Relaxed surfaces of Y3FeGe3 (C2/m)

Miller indices refer to the conventional cell with roughly a = 10.7 Å, b = 4.2 Å, c = 13.9 Å, beta = 110.6°. A slab's termination, or an adsorbate's site, needn't be the most stable one. Unless it was free, the lattice is the bulk crystal's, which may come from another functional.

A (010) slab with N added as an adsorbate (16 Fe, 48 Ge, 1 N and 48 Y atoms), relaxed in r2SCAN with the first 56 atoms held:
113
Lattice="14.2567 0 0 5.4601 19.5794 0 0 0 21.7082" pbc="T T F"
Ge 6.097 0.971 6.351
Ge 13.252 4.567 6.448
Fe 2.703 6.495 6.449
Y 9.452 7.965 6.45
Ge 3.756 8.748 6.351
Ge 15.956 10.761 6.351
Ge 8.854 14.357 6.448
Fe 12.561 16.285 6.449
Y 5.054 17.754 6.45
Ge 13.615 18.538 6.351
Y 10.746 0.225 6.483
Y 14.638 1.819 6.452
Fe 7.09 3.216 6.527
Y 4.006 3.403 6.461
Ge 10.808 5.208 6.457
Y 5.787 6.384 6.459
Y 13.326 9.553 6.46
Y 6.348 10.015 6.483
Y 10.24 11.609 6.452
Fe 16.948 13.005 6.527
Y 13.864 13.192 6.461
Ge 6.41 14.997 6.457
Y 15.645 16.174 6.459
Y 8.928 19.342 6.46
Ge 9.547 3.041 6.567
Ge 14.508 6.732 6.567
Ge 5.148 12.831 6.567
Ge 10.11 16.521 6.567
Ge 12.947 0.513 8.401
Ge 2.551 1.931 8.45
Ge 7.28 7.831 8.45
Ge 11.149 9.271 8.397
Ge 8.549 10.303 8.401
Ge 12.409 11.72 8.45
Ge 17.138 17.62 8.45
Ge 6.75 19.061 8.397
Fe 5.07 1.59 8.482
Ge 3.789 5.847 8.537
Fe 4.779 8.196 8.531
Fe 14.929 11.379 8.482
Ge 13.647 15.637 8.537
Fe 14.637 17.985 8.531
Y 8.173 1.411 8.575
Y 11.716 3.164 8.639
Ge 6.031 3.952 8.55
Y 15.336 4.731 8.63
Y 8.741 5.058 8.647
Y 12.356 6.611 8.64
Y 15.931 8.347 8.561
Y 3.774 11.2 8.575
Y 7.318 12.954 8.639
Ge 15.889 13.741 8.55
Y 10.937 14.52 8.63
Y 4.343 14.847 8.647
Y 7.958 16.4 8.64
Y 11.533 18.137 8.561
Y 10.951 0.153 10.577
Y 14.579 1.721 10.564
Y 3.856 3.463 10.634
Y 5.96 6.318 10.647
Y 9.534 8.054 10.564
Y 13.145 9.607 10.563
Y 6.565 9.939 10.603
Ge 15.842 10.714 10.646
Y 10.177 11.505 10.575
Y 13.743 13.262 10.646
Ge 6.324 15.226 10.637
Y 5.127 17.863 10.563
Y 8.741 19.382 10.591
Ge 5.991 0.917 10.659
Fe 6.96 3.28 10.724
Fe 2.854 6.468 10.675
Ge 3.849 8.812 10.671
Fe 16.832 13.051 10.715
Y 15.847 16.108 10.681
Fe 12.722 16.255 10.683
Ge 13.714 18.602 10.674
Ge 9.481 2.944 10.756
Ge 13.342 4.366 10.804
Ge 10.743 5.397 10.807
Ge 14.607 6.835 10.755
Ge 5.092 12.751 10.805
Ge 8.925 14.187 10.821
Ge 10.191 16.62 10.782
Ge 7.387 7.919 12.649
Ge 12.349 11.63 12.638
Ge 17.264 17.754 12.65
Y 8.03 1.469 12.742
Fe 4.942 1.668 12.677
Ge 2.489 1.83 12.653
Y 15.539 4.645 12.724
Y 8.567 5.112 12.745
Y 16.1 8.266 12.749
Y 3.57 11.21 12.707
Fe 14.814 11.468 12.69
Y 11.185 14.457 12.698
Y 11.718 18.067 12.737
Ge 13.028 0.35 12.757
Y 11.65 3.067 12.755
Y 12.435 6.698 12.759
Fe 4.931 8.165 12.766
Ge 11.098 9.453 12.755
Ge 8.662 10.075 12.775
Y 7.228 12.943 12.816
Fe 14.808 17.966 12.766
Ge 6.654 19.257 12.751
Ge 5.941 3.901 12.855
Ge 3.869 5.915 12.853
Ge 15.913 13.69 12.861
Y 4.433 15.015 12.904
Ge 13.769 15.71 12.875
Y 7.763 16.313 12.956
N 6.467 14.748 13.694

A (010) slab (16 Fe, 48 Ge and 48 Y atoms), relaxed in r2SCAN with the first 56 atoms held:
112
Lattice="14.2567 0 0 5.4601 19.5794 0 0 0 21.7082" pbc="T T F"
Ge 6.097 0.971 6.351
Ge 13.252 4.567 6.448
Fe 2.703 6.495 6.449
Y 9.452 7.965 6.45
Ge 3.756 8.748 6.351
Ge 15.956 10.761 6.351
Ge 8.854 14.357 6.448
Fe 12.561 16.285 6.449
Y 5.054 17.754 6.45
Ge 13.615 18.538 6.351
Y 10.746 0.225 6.483
Y 14.638 1.819 6.452
Fe 7.09 3.216 6.527
Y 4.006 3.403 6.461
Ge 10.808 5.208 6.457
Y 5.787 6.384 6.459
Y 13.326 9.553 6.46
Y 6.348 10.015 6.483
Y 10.24 11.609 6.452
Fe 16.948 13.005 6.527
Y 13.864 13.192 6.461
Ge 6.41 14.997 6.457
Y 15.645 16.174 6.459
Y 8.928 19.342 6.46
Ge 9.547 3.041 6.567
Ge 14.508 6.732 6.567
Ge 5.148 12.831 6.567
Ge 10.11 16.521 6.567
Ge 12.947 0.513 8.401
Ge 2.551 1.931 8.45
Ge 7.28 7.831 8.45
Ge 11.149 9.271 8.397
Ge 8.549 10.303 8.401
Ge 12.409 11.72 8.45
Ge 17.138 17.62 8.45
Ge 6.75 19.061 8.397
Fe 5.07 1.59 8.482
Ge 3.789 5.847 8.537
Fe 4.779 8.196 8.531
Fe 14.929 11.379 8.482
Ge 13.647 15.637 8.537
Fe 14.637 17.985 8.531
Y 8.173 1.411 8.575
Y 11.716 3.164 8.639
Ge 6.031 3.952 8.55
Y 15.336 4.731 8.63
Y 8.741 5.058 8.647
Y 12.356 6.611 8.64
Y 15.931 8.347 8.561
Y 3.774 11.2 8.575
Y 7.318 12.954 8.639
Ge 15.889 13.741 8.55
Y 10.937 14.52 8.63
Y 4.343 14.847 8.647
Y 7.958 16.4 8.64
Y 11.533 18.137 8.561
Y 10.958 0.148 10.581
Y 14.574 1.713 10.568
Y 3.86 3.466 10.633
Y 5.961 6.319 10.646
Y 9.536 8.056 10.567
Y 13.152 9.61 10.562
Y 6.557 9.935 10.578
Y 10.175 11.5 10.569
Y 13.718 13.258 10.633
Y 15.818 16.111 10.649
Y 5.137 17.845 10.563
Y 8.753 19.397 10.563
Ge 6.001 0.936 10.661
Fe 6.967 3.293 10.726
Fe 2.857 6.473 10.676
Ge 3.847 8.821 10.67
Ge 15.861 10.717 10.657
Fe 16.82 13.076 10.722
Fe 12.714 16.262 10.679
Ge 13.708 18.611 10.671
Ge 9.484 2.948 10.757
Ge 13.344 4.364 10.807
Ge 10.743 5.397 10.811
Ge 14.612 6.837 10.759
Ge 5.081 12.736 10.756
Ge 8.941 14.147 10.809
Ge 6.34 15.184 10.804
Ge 10.212 16.631 10.763
Ge 2.484 1.834 12.643
Ge 7.383 7.931 12.642
Ge 12.346 11.626 12.642
Ge 17.249 17.722 12.643
Y 8.031 1.478 12.745
Fe 4.939 1.663 12.685
Y 15.545 4.652 12.725
Y 8.565 5.115 12.749
Y 16.107 8.285 12.749
Fe 14.801 11.455 12.679
Y 11.147 14.439 12.721
Y 11.712 18.077 12.745
Ge 13.04 0.308 12.76
Y 11.651 3.06 12.756
Y 12.439 6.702 12.758
Fe 4.932 8.172 12.758
Ge 11.083 9.46 12.751
Ge 8.64 10.095 12.764
Y 3.628 11.268 12.75
Y 7.244 12.842 12.752
Y 4.172 14.899 12.752
Y 8.03 16.482 12.757
Fe 14.795 17.962 12.76
Ge 6.683 19.246 12.754
Ge 5.937 3.905 12.857
Ge 3.878 5.92 12.855
Ge 15.794 13.699 12.856
Ge 13.736 15.711 12.863
